BaSrZnSb2 (Cmc21)

BaSrZnSb2 was modelled from BaSrZnP2 (Cmc21; itself a constructed crystal) by replacing P by Sb.

Structure relaxed by r2SCAN in our DFT code. Relaxed separately: the hybrid HSE06 (our DFT code).

Computing times, on virtual CPUs of a shared AMD EPYC server
Method | k-points | One run
r2SCAN (our DFT code) | 7×4×7 | 2.6 min on 2 CPUs
GLLB-SC (GPAW) | 7×4×7 | not given
TASK (VASP) | 7×4×7 | not given
B1WC (VASP) | 4×2×4 | not given
HSE06 (our DFT code) | 4×2×4 | 2.3 min on 2 CPUs
One run is the wall time to compute the 10-atom cell from scratch, at fixed geometry with those k-points, plus any analysis of its bands, orbitals and charges, which differs between methods. Semilocal runs correct the energies, forces and stresses of HSE06 (our DFT code) for a coarse k-mesh, and a single run's time leaves them out.

Spin-orbit coupling is left out of the properties listed below, though the crystal holds Sb. For the thermal conductivity, force constants were fitted to randomly displaced supercells, with k-meshes of their own, for the phonons' Boltzmann equation with three-phonon, four-phonon and isotope scattering. The crystal is perfect, ordered and at its 0 K volume, and conduction and scattering by electrons are left out. With r2SCAN or PBEsol, half of about 90 measured crystals came within a fifth and nine in ten within a factor of 2, not counting the softest and most anharmonic, for which no value is given. Heat that tunnels between modes is added, by Wigner's formula. A random alloy can conduct several times less than an ordered one, and tens of times less if its masses differ widely. A learned potential lacks long-range dipole forces, and is typically 10 to 25% from DFT. The HSE06 k-mesh is coarse, which can put its gap about 0.05 eV off.

The crystal is orthorhombic, Cmc21 (No. 36), with a = 4.736 Å, b = 18.227 Å, c = 7.900 Å. Its sites are Sb 4a (0, 0.1582, 0.410), 4a (0, 0.4384, 0.465); Zn 4a (0, 0.5866, 0.328); Sr 4a (0, 0.0231, 0.679); Ba 4a (0, 0.2062, 0.983).

Band gap (eV): r2SCAN gives 0.58, HSE06 gives 0.82
Formation energy (eV/atom): r2SCAN gives −1.039, HSE06 gives −1.003
Volume per atom (Å³): r2SCAN gives 34.10, HSE06 gives 34.13
Mean lattice thermal conductivity at 300 K (W/(m K)): r2SCAN gives 1.28

In r2SCAN the gap is indirect; the valence edge is mainly Sb p. PBEsol in our DFT code disagrees on the band gap, giving 0.19 eV. TASK in the program VASP disagrees on the band gap, giving 1.08 eV.

At 0 K, r2SCAN finds no imaginary vibration at the zone centre.